Relaxed structures: OsTi on amorphous Al2O3

The learned potential PET-MAD made the oxide and the electrode by melting and quenching. DFT then relaxed the atoms toward forces of 0.1 eV/Å.

A periodic stack of oxide and electrode (Al58O87Os38Ti38), relaxed in r2SCAN:
221
Lattice="10.5 0 0 0 10.5 0 0 0 26.2296" pbc="T T T"
O 10.101 9.756 0.073
O 7.662 8.011 0.245
Al 9.957 2.929 0.557
O 1.742 5.304 0.624
O 7.07 5.397 0.656
Al 0.143 5.846 0.85
O 4.581 1.286 1.217
O 9.119 1.479 1.216
O 1.214 2.7 1.282
O 4.046 4.127 1.308
O 2.44 9.007 1.327
Al 5.061 9.878 1.33
Al 7.308 1.366 1.412
O 6.791 10.174 1.376
O 6.59 3.063 1.524
O 9.821 4.427 1.636
Al 9.925 10.451 1.696
O 5.553 8.064 1.796
Al 2.624 4.854 2.047
Al 7.345 8.551 2.041
Al 4.928 2.811 2.123
O 0.256 7.175 2.075
Al 7.226 5.342 2.427
O 0.865 0.499 2.462
Al 1.859 7.78 2.473
O 3.056 6.514 2.61
O 8.997 9.282 2.673
O 7.984 6.934 2.77
Al 2.457 10.263 2.832
Al 4.731 6.996 2.913
O 4.228 9.943 2.904
Al 1.309 2.231 3.033
O 7.464 1.33 3.217
O 5.668 5.556 3.232
Al 9.661 4.099 3.421
O 2.05 3.966 3.519
O 7.926 4.074 3.507
Al 9.565 7.318 3.45
O 2.787 1.403 3.6
O 5.281 3.019 3.848
O 1.742 8.911 3.846
O 10.371 2.617 4.124
O 10.067 5.609 4.113
O 6.853 9.348 4.14
Al 8.128 0.033 4.255
Al 7.061 2.672 4.343
Al 5.144 9.471 4.313
O 4.572 7.823 4.46
Al 5.398 4.659 4.796
O 9.743 10.469 5
O 10.155 7.779 5.083
Al 3.111 1.182 5.311
Al 2.396 4.248 5.321
O 3.779 5.312 5.256
Al 0.631 9.33 5.308
O 7.957 1.585 5.549
O 4.431 10.475 5.584
O 1.622 0.386 5.781
Al 9.847 1.645 5.769
O 6.621 3.746 5.766
Al 10.274 6.08 5.812
Al 4.413 6.857 5.933
O 5.989 6.14 5.978
O 3.165 2.773 6.063
O 1.233 5.15 6.346
O 8.82 5.592 6.684
Al 7.07 5.13 6.882
O 3.707 8.019 6.999
O 0.786 8.949 7.09
Al 4.37 9.696 7.25
Ti 7.62 2.242 7.508
Ti 1.241 0.404 7.756
Ti 3.99 2.428 7.954
Os 9.992 2.296 8.336
Ti 9.109 4.726 8.476
Ti 1.548 4.88 8.514
Ti 9.926 8.651 8.491
Ti 2.418 8.21 8.599
Os 6.587 4.031 9.074
Ti 6.158 0.419 9.233
Os 3.588 0.085 9.274
Os 8.767 0.353 9.372
Os 1.94 2.173 9.436
Os 4.035 4.357 9.356
Os 0.242 6.73 9.787
Os 7.326 8.642 10.02
Os 0.996 9.878 10.124
Os 5.716 6.543 10.151
Os 3.093 6.488 10.325
Ti 7.807 2.57 10.542
Os 10.487 3.975 10.505
Os 5.162 2.007 10.905
Ti 8.122 5.688 10.889
Ti 4.713 9.055 10.965
Ti 10.354 1.397 11.19
Ti 2.477 3.843 11.264
Ti 9.55 8.449 11.448
Os 1.942 8.197 11.648
Ti 2.792 0.808 11.655
Ti 5.254 4.51 11.725
Ti 7.229 10.472 11.957
Ti 0.671 5.868 12.193
Os 7.149 7.555 12.308
Ti 4.588 6.856 12.692
Os 9.143 3.93 12.751
Os 1.004 2.79 13.115
Os 0.58 10.214 13.056
Os 4.955 0.42 13.212
Os 3.76 2.789 13.207
Ti 6.553 2.486 13.307
Os 8.975 1.354 13.392
Os 7.024 5.032 13.396
Os 2.765 5.371 13.648
Os 3.214 9.015 13.552
Ti 8.96 6.582 13.896
Os 0.768 7.717 14.044
Os 8.731 9.184 13.955
Os 5.886 8.692 14.146
Ti 2.378 0.774 14.414
Ti 0.277 4.81 14.789
Ti 4.95 4.54 14.998
Ti 7.263 0.345 15.144
Ti 3.718 7.239 15.293
Os 2.375 3.213 15.381
Os 4.738 2.035 15.552
Os 10.48 2.098 15.62
Ti 8.243 3.379 15.576
Os 6.903 6.041 15.799
Ti 10.341 10.143 15.781
Ti 4.488 10.127 15.924
Os 2.175 9.165 16.225
Ti 8.364 8.135 16.291
Ti 0.584 7.027 16.637
Os 2.489 5.387 16.663
Os 5.89 8.297 16.754
Os 9.163 5.339 16.889
Os 6.616 2.021 17.12
Ti 2.139 1.137 17.16
Ti 0.734 3.877 17.508
Os 4.821 6.068 17.48
Ti 3.92 3.24 17.659
Ti 9.081 1.46 17.759
Ti 6.661 4.493 17.858
Os 9.448 9.479 18.034
Ti 3.61 8.233 18.058
Ti 6.991 10.058 18.124
O 2.784 2.153 18.83
Al 2.877 5.581 19.158
O 0.531 3.399 19.374
Al 9.315 4.183 19.36
Al 6.777 2.422 19.669
O 8.671 2.408 19.834
O 6.814 4.322 19.815
O 9.668 8.092 20.014
O 3.697 8.624 19.959
O 6.68 9.561 19.951
O 1.668 6.592 20.15
Al 1.843 2.436 20.358
Al 5.578 5.516 20.464
Al 8.28 9.014 20.529
O 0.667 1.017 20.614
O 3.865 4.926 20.556
Al 5.267 8.909 20.72
O 9.732 5.165 20.837
Al 10.492 6.789 20.79
O 5.951 1.762 21.008
O 5.748 7.236 21.013
Al 9.519 1.432 21.064
Al 2.739 7.654 21.085
O 2.905 1.321 21.546
O 8.821 10.415 21.592
O 1.757 3.842 21.723
Al 1.634 0.148 21.824
O 1.721 8.884 21.766
Al 4.612 1.468 22.071
Al 0.07 4.185 22.085
O 7.841 8.186 22.112
O 4.786 9.924 22.092
O 9.877 2.577 22.33
Al 3.279 4.658 22.337
O 6.176 5.272 22.295
O 3.251 6.644 22.397
O 4.442 3.257 22.607
O 0.141 6.93 22.641
Al 6.57 7.003 22.674
Al 8.474 9.566 23.12
Al 5.999 3.797 23.211
Al 0.924 8.47 23.343
O 7.404 2.734 23.412
O 0.837 10.354 23.409
O 9.815 4.63 23.628
O 5.279 7.848 23.744
Al 5.282 9.641 23.773
O 5.149 1.052 23.886
Al 9.423 6.315 23.944
Al 9.181 2.905 23.989
O 7.009 9.915 24.002
Al 3.73 6.855 24.149
O 9.625 8.597 24.094
O 8.966 0.9 24.242
Al 7.144 1.172 24.245
O 3.216 5.09 24.17
O 7.61 6.517 24.202
O 2.339 8.186 24.577
Al 0.103 0.48 24.911
O 5.724 4.024 24.988
O 0.317 2.339 25.187
O 3.484 2.699 25.465
Al 4.766 1.433 25.63
Al 4.088 4.538 25.627
O 1.852 0.435 25.702
O 8.652 3.443 25.67
O 4.751 6.358 25.684
O 9.965 6.658 25.674
O 4.438 9.891 25.73
Al 6.571 6.703 25.752
Al 9.238 8.298 25.805
O 6.618 1.627 25.859
Al 2.676 9.401 25.85
Al 1.932 2.172 25.982
Al 6.998 3.733 26.161

A periodic stack of oxide and electrode (Al58O87Os38Ti38), relaxed in r2SCAN:
221
Lattice="10.5 0 0 0 10.5 0 0 0 27.3252" pbc="T T T"
Al 3.04 6.302 0.182
O 6.457 3.741 0.342
O 9.228 4.504 0.303
Al 0.612 0.864 0.416
O 3.724 4.536 0.522
O 4.255 1.718 0.568
O 6.426 6.224 0.565
Al 6.02 2.084 0.66
Al 3.746 10.492 0.683
O 1.263 6.287 0.846
O 1.953 10.243 0.787
Al 3.062 2.975 0.864
Al 1.255 8.217 1.019
O 9.93 8.416 1.109
Al 7.609 4.989 1.204
Al 5.855 7.864 1.179
Al 10.302 5.478 1.373
O 4.145 7.14 1.51
O 5.122 9.742 1.478
O 10.331 1.672 1.756
O 8.842 6.218 2.035
O 6.346 1.679 2.33
O 8.195 10.321 2.32
O 2.518 2.828 2.52
O 6.855 8.237 2.57
Al 8.891 8.684 2.646
Al 6.432 10.328 2.635
O 0.394 4.465 2.667
O 1.91 8.193 2.681
Al 0.759 2.757 2.8
O 7.437 4.393 2.868
Al 3.352 7.174 3.158
Al 9.438 0.809 3.289
O 2.781 5.529 3.528
O 10.237 9.686 3.452
Al 6.866 2.906 3.651
Al 8.269 5.942 3.755
Al 3.231 3.849 3.875
O 0.283 1.764 4.136
O 4.842 3.191 4.139
O 8.652 7.749 4.125
Al 0.972 8.69 4.123
O 8.167 1.723 4.247
Al 0.92 5.329 4.231
O 6.045 9.906 4.297
Al 6.912 8.172 4.521
O 3.955 7.952 4.586
O 9.571 5.199 4.727
O 6.722 6.357 4.752
O 0.908 7.029 4.83
O 1.709 3.809 4.94
O 6.989 3.601 5.394
O 1.657 9.464 5.532
Al 0.757 2.466 5.657
Al 5.285 2.982 5.874
Al 3.21 8.679 5.977
Al 5.882 10.224 6.038
Al 8.27 1.85 6.107
Al 6.553 5.239 6.088
O 7.071 8.876 6.225
O 9.722 3.028 6.338
O 9.292 0.323 6.419
O 6.327 1.425 6.385
Al 9.391 4.753 6.421
O 1.506 1.264 6.611
Al 0.737 7.23 6.625
O 3.821 2.466 6.658
O 5.044 4.638 6.702
O 4.215 10.012 6.685
O 10.078 8.544 6.923
Al 0.547 10.237 6.959
O 0.296 5.571 7.074
O 2.447 7.553 7.138
O 7.92 5.344 7.191
Al 8.457 9.386 7.283
Al 3.097 1.057 7.437
Ti 3.991 3.851 8.273
Ti 6.406 1.829 8.577
Os 8.74 2.611 8.736
Ti 0.386 5.599 9.051
Ti 2.147 7.827 9.073
Ti 7.693 4.977 9.163
Ti 4.706 9.95 9.324
Os 7.23 7.618 9.397
Os 10.229 8.167 9.36
Os 1.862 10.346 9.48
Os 7.498 10.364 9.456
Ti 9.922 0.687 9.804
Os 3.749 1.639 9.839
Ti 4.998 6.486 9.822
Os 5.404 3.852 10.266
Os 2.607 4.761 10.272
Ti 1.558 2.43 10.909
Os 10.072 4.28 10.857
Ti 7.967 2.592 10.957
Ti 8.929 6.956 11.045
Os 3.539 8.324 11.049
Ti 6.267 8.752 11.232
Os 5.82 1.344 11.501
Ti 0.606 9.326 11.511
Ti 1.082 6.324 11.733
Os 6.472 6.044 11.832
Os 8.462 10.144 11.892
Ti 3.589 0.206 12.237
Os 3.781 3.01 12.199
Os 10.156 1.659 12.341
Ti 3.919 5.702 12.374
Os 6.175 3.809 12.911
Ti 8.84 4.518 13.004
Os 1.359 4.165 13.089
Os 7.849 7.799 13.327
Os 5.039 7.885 13.381
Ti 2.395 8.316 13.393
Os 7.783 1.778 13.489
Os 10.37 7.837 13.466
Ti 6.269 10.11 13.514
Os 1.203 0.048 13.978
Os 5.095 1.778 14.177
Ti 2.365 2.103 14.22
Ti 9.181 10.032 14.281
Ti 6.563 6.032 14.637
Ti 3.955 4.33 14.788
Ti 10.008 2.303 14.925
Ti 1.354 6.04 14.871
Os 9.546 4.91 15.277
Os 3.616 7.31 15.371
Ti 6.952 3.484 15.489
Os 6.804 8.592 15.535
Ti 4.17 10.056 15.503
Ti 7.146 0.713 15.936
Ti 9.252 7.521 15.883
Ti 1.321 8.901 15.869
Os 1.355 3.741 16.213
Os 4.074 2.465 16.363
Os 1.95 0.921 16.54
Os 9.816 0.115 16.732
Os 8.879 2.925 17.111
Os 5.463 4.531 17.238
Os 7.731 5.732 17.183
Os 5.283 7.189 17.164
Ti 3.074 5.277 17.378
Os 5.784 9.816 17.646
Ti 10.144 5.178 17.681
Os 1.274 7.074 17.718
Os 6.163 2.025 17.813
Os 7.917 8.247 17.806
Ti 3.296 8.415 18.029
Ti 0.554 2.196 18.125
Ti 3.751 0.702 18.301
Ti 10.299 9.021 18.493
Ti 8.068 0.556 18.617
Ti 7.561 3.291 19.26
Al 5.711 6.199 19.301
O 3.037 9.811 19.478
O 8.563 1.668 20.107
O 0.695 2.45 20.236
Al 1.214 6.791 20.23
O 7.102 6.178 20.435
O 10.282 10.002 20.427
O 4.75 5.551 20.71
Al 10.063 1.236 20.858
O 1.913 5.261 20.862
O 6.666 3.379 21.063
Al 3.123 9.389 21.143
O 9.911 7.13 21.225
Al 1.152 3.729 21.384
O 2.152 7.886 21.496
Al 6.22 5.005 21.605
Al 8.144 6.911 21.611
Al 3.502 4.892 21.724
Al 9.83 8.848 21.653
O 4.743 9.242 21.752
O 2.777 3.26 22.007
O 8.109 8.63 22.259
O 7.359 0.958 22.449
O 2.589 0.034 22.472
Al 6.239 2.401 22.525
O 10.201 1.337 22.66
O 0.133 4.297 22.662
O 7.355 5.821 22.805
O 5.128 4.154 22.878
O 0.106 9.321 23.114
O 4.795 1.405 23.182
O 3.388 5.879 23.234
Al 2.51 7.372 23.169
Al 4.422 10.021 23.24
Al 7.357 9.908 23.265
Al 3.353 2.377 23.393
Al 1.127 0.299 23.488
Al 8.685 1.734 23.544
O 7.527 3.09 23.657
Al 0.18 5.316 24.024
O 0.967 6.94 24.05
O 3.418 8.596 24.097
Al 7.454 4.772 24.198
O 1.881 1.746 24.263
O 5.933 9.693 24.31
Al 4.404 5.027 24.476
O 8.39 0.201 24.556
Al 0.178 8.465 24.645
O 9.046 5.171 24.832
O 3.479 3.511 24.851
O 6.063 4.911 25.249
O 1.307 9.795 25.154
O 9.28 2.415 25.494
Al 1.909 2.997 25.485
O 0.81 4.353 25.458
O 9.413 8.064 25.669
Al 2.833 9.061 25.677
Al 9.645 4.026 26.025
O 4.066 6.05 26.023
Al 8.455 1.024 26.105
Al 6.003 9.932 26.082
O 4.213 9.97 26.346
O 6.754 1.017 26.693
Al 5.393 5.082 26.946
O 2.366 7.961 26.93
O 9.615 0.105 27.023
O 1.683 2.334 27.136
O 7.027 8.835 27.071
Al 8.881 8.878 27.058

A periodic stack of oxide and electrode (Al58O87Os38Ti38), relaxed in r2SCAN:
221
Lattice="10.5 0 0 0 10.5 0 0 0 26.918" pbc="T T T"
O 6.505 0.191 0.005
O 4.774 2.374 0.052
O 10.378 7.388 0.215
Al 6.185 9.042 0.366
Al 5.36 3.957 0.509
O 7.021 3.318 0.562
O 0.639 1.679 0.846
O 7.813 8.424 0.908
Al 6.286 1.555 1.045
Al 0.919 3.457 0.997
Al 2.916 5.317 1.13
O 0.627 9.574 1.237
O 4.875 9.076 1.586
O 1.556 6.368 1.741
Al 8.26 3.362 1.834
O 2.526 3.644 1.804
Al 0.475 7.821 1.893
O 9.967 3.954 1.975
Al 0.99 0.511 2.233
O 7.848 1.668 2.232
O 5.074 3.994 2.28
O 5.104 1.354 2.411
O 3.788 6.313 2.549
Al 3.695 2.553 2.634
O 6.362 6.879 2.599
Al 7.896 7.809 2.588
O 2.686 0.823 2.661
O 9.464 6.999 2.72
Al 4.818 7.715 2.687
O 7.798 4.688 2.911
Al 6.092 5.166 3.125
Al 4.234 10.434 3.092
Al 8.459 0.554 3.442
Al 9.614 5.262 3.369
Al 2.215 6.444 3.439
O 10.215 0.485 3.455
O 1.406 8.089 3.51
O 7.789 9.372 3.48
O 4.479 8.762 4.039
O 0.79 5.476 4.109
O 3.25 2.94 4.368
O 4.445 0.54 4.835
O 5.841 5.294 4.848
Al 0.807 8.697 5.03
O 9.019 4.708 5.138
O 3.031 6.022 5.09
O 7.773 7.169 5.086
O 8.39 0.95 5.216
Al 7.928 8.864 5.235
O 0.247 2.29 5.319
O 1.439 10.3 5.352
Al 10.207 0.536 5.517
Al 1.902 2.828 5.535
O 9.658 9.17 5.49
Al 4.377 2.162 5.568
Al 7.482 5.567 5.622
Al 4.82 9.5 5.642
Al 1.422 5.809 5.764
O 6.105 2.277 5.888
Al 4.483 5.549 6.019
O 6.568 9.691 6.064
Al 9.927 3.606 6.159
O 0.978 7.411 6.255
O 1.159 4.244 6.483
Al 7.125 0.959 6.579
O 2.869 1.818 6.661
O 4.343 3.874 6.682
O 3.56 9.357 6.845
Al 2.234 0.087 6.946
O 7.019 4.796 7.124
O 4.815 6.873 7.127
Al 5.966 3.321 7.391
Ti 10.28 8.023 7.785
O 9.532 3.543 7.851
Ti 3.04 7.782 8.109
Os 0.133 10.349 8.364
Ti 3.103 3.052 8.561
Ti 7.964 4.495 8.827
Ti 0.518 4.782 8.767
Ti 8.027 9.898 8.857
Ti 5.402 6.687 9.03
Os 6.775 1.649 9.141
Ti 9.508 1.94 9.167
Os 2.993 5.475 9.549
Os 9.329 6.527 9.63
Os 1.125 7.934 9.87
Ti 2.327 10.402 9.926
Ti 5.385 10.096 10.064
Ti 5.229 3.832 10.248
Os 3.812 8.128 10.419
Os 1.321 3.145 10.472
Os 7.073 8.222 10.56
Os 3.775 1.796 10.662
Os 6.948 5.716 10.761
Ti 10.255 10.016 10.805
Os 7.626 3.023 11.207
Os 7.935 0.22 11.261
Ti 9.448 4.646 11.342
Ti 1.326 5.89 11.395
Os 3.219 4.232 12.013
Ti 9.292 7.711 12.035
Os 1.557 0.976 12.138
Ti 4.494 6.385 12.102
Ti 9.613 1.909 12.173
Ti 5.861 1.356 12.345
Ti 1.732 8.548 12.375
Os 3.873 10.115 12.372
Os 5.728 3.951 12.746
Ti 6.328 8.968 12.905
Os 0.875 3.725 13.079
Ti 7.293 5.919 13.286
Os 10.06 9.973 13.424
Os 9.991 6.035 13.636
Ti 3.489 2.252 13.724
Os 8.665 3.623 13.875
Os 2.209 5.929 13.931
Os 7.691 0.521 14.079
Os 8.388 8.243 14.45
Os 2.116 10.077 14.367
Ti 3.883 8.016 14.483
Ti 0.415 1.69 14.673
Os 4.863 0.293 14.848
Ti 6.285 2.69 14.843
Ti 4.327 4.965 14.848
Ti 0.557 8.012 15.159
Os 6.075 6.819 15.293
Os 2.306 3.532 15.539
Ti 0.176 4.604 15.602
Ti 8.145 5.428 15.927
Ti 6.457 9.099 15.997
Os 9.227 10.343 16.087
Os 8.726 2.614 16.171
Ti 2.676 1.075 16.303
Os 3.252 9.021 16.634
Os 2.389 6.38 16.661
Os 6.858 0.909 16.759
Os 4.636 2.605 16.764
Os 0.332 1.52 17.124
Os 8.742 7.892 17.09
Os 5.553 5.116 17.206
Os 0.767 9.446 17.251
Os 0.01 6.125 17.499
Ti 6.922 3.155 17.844
Ti 4.551 7.262 17.823
Ti 4.794 0.233 17.91
Ti 3.018 4.361 17.895
Ti 9.741 3.866 18.279
Ti 8.161 10.081 18.404
Ti 7.48 6.048 18.561
Al 10.072 7.911 19.212
Al 2.292 6.698 19.278
O 3.9 7.583 19.681
O 2.497 4.967 19.757
O 5.064 10.357 19.872
O 1.206 7.848 20.043
O 9.462 3.251 20.2
O 7.776 0.226 20.448
Al 7.877 3.952 20.498
O 7.612 5.795 20.513
Al 4.062 9.067 20.616
Al 6.201 0.91 20.735
O 1.611 2.614 20.726
O 6.494 2.736 20.716
O 9.556 8.711 20.715
O 2.619 10.123 20.789
Al 0.959 9.371 20.941
O 0.014 0.513 21.042
Al 10.493 2.285 21.2
Al 2.707 4.038 21.232
O 3.934 2.513 21.264
Al 2.635 1.306 21.38
Al 9.021 10.145 21.508
Al 5.269 3.552 21.737
O 4.389 5.055 21.712
Al 7.941 5.985 22.222
O 2.29 6.588 22.238
O 4.588 8.434 22.23
O 5.742 0.567 22.431
O 7.877 4.157 22.366
Al 3.99 6.636 22.542
O 0.909 8.898 22.668
O 9.586 6.455 22.766
O 10.236 2.734 22.913
Al 0.831 7.138 22.944
O 1.93 0.989 22.993
O 2.249 3.869 22.984
O 6.766 6.701 23.273
O 9.264 10.308 23.271
O 5.224 3.293 23.532
Al 5.06 9.665 23.625
Al 8.715 3.26 23.694
Al 0.616 10.341 23.744
Al 5.897 1.7 23.812
Al 1.387 2.472 23.904
Al 3.645 4.094 24.063
O 7.634 1.811 24.24
O 4.071 5.849 24.252
O 6.811 9.435 24.291
Al 9.486 6.069 24.533
Al 8.197 0.107 24.664
O 4.736 0.713 24.662
O 0.691 6.519 24.666
Al 6.952 7.698 24.651
O 4.015 8.639 24.727
O 9.017 4.471 24.882
O 0.46 1.335 24.972
O 2.859 2.819 25.081
O 1.027 9.382 25.226
O 8.565 7.424 25.26
Al 4.278 6.862 25.704
Al 2.665 9.095 25.752
Al 3.71 1.48 25.888
O 5.88 7.611 26.116
O 9.21 10.143 26.064
Al 0.601 0.295 26.446
Al 1.159 6.464 26.363
O 2.71 7.395 26.448
O 2.688 0.201 26.505
Al 9.118 8.462 26.606
O 1.469 4.771 26.787
O 4.362 5.327 26.894

A periodic stack of oxide and electrode (Al58O87Os38Ti38), relaxed in r2SCAN:
221
Lattice="10.5 0 0 0 10.5 0 0 0 27.0544" pbc="T T T"
O 1.833 1.816 0.017
Al 1.532 8.496 0.024
O 7.999 9.977 0.155
Al 3.699 1.48 0.32
O 4.592 3.018 0.293
O 5.625 7.695 0.536
O 5.048 0.142 0.69
Al 2.032 5.834 0.677
Al 4.376 9.006 0.844
Al 9.852 9.965 0.823
Al 6.171 3.434 0.884
Al 9.271 5.634 0.862
O 8.608 3.93 0.998
O 1.199 9.949 1.039
Al 6.745 0.211 1.122
O 7.087 1.942 1.112
O 9.817 1.18 1.209
O 0.391 5.385 1.46
O 2.362 7.434 1.471
Al 1.221 1.193 1.63
O 8.158 6.778 1.579
O 5.731 4.965 1.839
Al 6.41 6.633 1.791
Al 8.72 2.356 1.938
O 2.687 4.749 2.126
O 3.072 1.478 2.153
O 9.625 8.931 2.193
O 4.154 9.052 2.632
O 6.919 9.721 2.626
O 0.591 2.656 2.708
Al 1.089 4.335 2.755
Al 4.24 4.904 2.874
Al 8.146 8.284 2.955
Al 2.989 7.773 3.051
O 6.621 7.33 3.435
O 8.007 2.402 3.485
O 0.778 0.213 3.572
O 4.165 6.523 3.572
Al 0.232 9.047 3.605
Al 3.769 1.966 3.696
Al 5.461 9.735 3.723
O 5.252 0.999 3.996
O 4.547 3.613 4.035
O 1.644 7.999 4.14
Al 0.798 1.786 4.311
O 9.268 8.203 4.358
O 0.975 4.584 4.453
Al 6.919 1.665 4.595
O 2.424 2.347 4.818
Al 5.419 7.062 4.781
O 5.102 8.769 5.182
O 7.627 0.24 5.258
O 5.958 5.541 5.526
O 8.802 4.923 5.596
O 10.236 1.881 5.656
Al 5.238 3.912 5.747
Al 2.397 3.945 5.846
Al 10.457 5.087 5.783
O 2.772 5.706 5.825
Al 1.915 7.334 5.947
O 6.509 2.723 5.977
Al 9.051 0.623 6.114
Al 9.389 7.948 6.073
O 0.231 6.8 6.21
Al 7.514 5.609 6.459
O 9.888 9.605 6.481
O 2.05 9.052 6.586
O 7.865 7.345 6.688
O 3.906 3.526 6.839
O 0.906 3.986 6.936
Ti 3.968 8.858 7.068
Al 0 2.416 7.539
O 8.758 1.671 7.552
Os 3.705 6.585 7.604
O 1.076 0.976 7.728
Al 7.231 2.689 7.737
Al 0.754 9.704 7.719
O 7.135 4.529 7.783
Ti 7.289 8.467 8.269
Ti 4.204 3.007 8.931
Ti 1.299 4.754 9.002
Ti 2.362 7.956 9.187
Os 5.318 7.702 9.315
Ti 1.667 1.24 9.541
Os 3.88 10.022 9.478
Ti 6.862 5.312 9.598
Ti 8.525 0.339 9.696
Os 6.184 1.703 9.726
Os 10.303 8.601 9.854
Os 10.437 2.98 10.151
Os 9.75 5.638 10.193
Ti 3.928 5.778 10.225
Os 7.892 7.634 10.43
Os 6.227 9.758 10.611
Os 7.99 3.176 10.727
Os 3.811 1.417 11.145
Os 2.599 3.897 11.093
Os 5.396 3.981 11.348
Ti 1.446 9.525 11.436
Ti 1.482 6.525 11.47
Os 3.791 8.303 11.618
Ti 5.882 6.962 11.918
Ti 9.458 1.443 12.023
Os 9.784 7.366 12.227
Os 8.599 9.576 12.185
Ti 6.192 1.398 12.3
Ti 10.185 4.318 12.269
Os 7.88 5.527 12.332
Ti 1.594 2.006 12.424
Os 3.761 5.751 12.881
Os 6.15 9.476 13.166
Os 7.686 3.056 13.337
Ti 4.069 2.957 13.498
Ti 3.633 0.03 13.59
Os 2.059 7.893 13.629
Os 0.677 0.044 13.661
Ti 1.882 4.535 14.018
Ti 5.971 5.035 14.095
Os 10.308 5.985 14.211
Ti 7.588 7.621 14.239
Os 10.115 2.561 14.268
Os 4.598 7.816 14.306
Ti 8.316 0.278 14.395
Os 5.892 1.543 14.781
Ti 10.232 8.562 14.771
Os 2.222 1.888 14.995
Os 8.267 4.885 15.212
Ti 3.84 5.705 15.666
Ti 6.085 9.667 15.743
Os 2.114 9.448 15.781
Os 4.357 3.28 16.144
Os 1.484 6.721 16.126
Ti 8.185 2.56 16.199
Ti 0.161 0.831 16.263
Ti 0.306 3.73 16.282
Os 3.912 0.581 16.523
Os 6.253 7.133 16.456
Os 8.537 8.833 16.689
Ti 9.482 6.401 16.948
Ti 6.452 4.727 16.993
Ti 3.853 8.254 17.158
Os 6.153 1.538 17.602
Ti 0.566 8.775 17.581
Os 2.257 2.366 17.733
Al 2.175 4.953 17.792
Ti 8.334 0.341 18.032
Os 9.994 2.231 18.097
Os 5.892 9.357 18.297
Ti 4.437 2.977 18.69
O 9.386 6.313 18.892
Ti 7.694 7.612 18.857
Ti 3.44 0.375 18.998
O 1.795 5.61 19.49
O 0.702 8.409 19.541
Al 0.374 6.643 19.761
Ti 6.195 0.735 20
O 4.34 4.323 20.063
O 10.458 1.985 20.218
Al 1.667 2.215 20.233
Ti 4.768 8.894 20.324
Al 2.753 4.868 20.715
O 2.316 0.625 20.824
O 8.327 8.085 20.752
O 8.134 0.658 20.854
O 6.692 6 20.972
Al 9.079 2.163 21.191
O 8.629 3.803 21.216
Al 1.209 8.714 21.177
Al 5.266 5.059 21.319
O 2.936 8.457 21.316
O 1.943 3.613 21.639
O 0.723 6.85 21.583
Al 8.678 9.61 21.553
Al 3.872 0.701 21.726
O 3.778 5.853 21.875
Al 7.665 4.876 22.039
Al 7.144 7.505 21.992
O 10.424 9.518 22.191
O 5.398 7.979 22.286
O 6.132 4.017 22.499
O 3.923 2.278 22.562
Al 3.701 7.498 22.565
O 7.495 9.174 22.833
O 9.449 1.932 22.945
Al 0.669 6.147 23.21
O 7.851 6.266 23.152
Al 5.778 9.648 23.18
O 4.042 10.178 23.197
Al 2.732 3.536 23.373
Al 5.386 2.686 23.465
O 9.97 4.916 23.701
O 6.603 1.456 23.883
O 2.132 5.325 23.859
Al 10.232 3.192 23.95
Al 0.074 9.354 24.009
O 10.274 7.52 24.083
O 3.026 7.833 24.137
Al 8.316 1.32 24.184
O 1.397 2.631 24.287
O 4.253 3.617 24.498
Al 8.895 6.435 24.596
O 9.072 10.248 24.616
O 1.478 10.173 24.702
O 5.431 9.06 24.92
Al 3.558 9.622 24.879
O 8.965 2.707 25.222
Al 2.894 6.348 25.21
O 4.866 6.193 25.319
Al 1.91 1.284 25.386
O 7.684 7.594 25.453
O 3.608 0.863 25.606
Al 5.887 7.558 25.723
Al 8.545 9.063 25.854
Al 4.657 4.423 26
O 9.062 5.478 26.13
Al 8.265 3.905 26.267
O 6.537 4.157 26.323
O 1.511 6.876 26.29
O 10.178 8.809 26.509
O 3.1 5.076 26.55
O 3.233 8.923 26.57
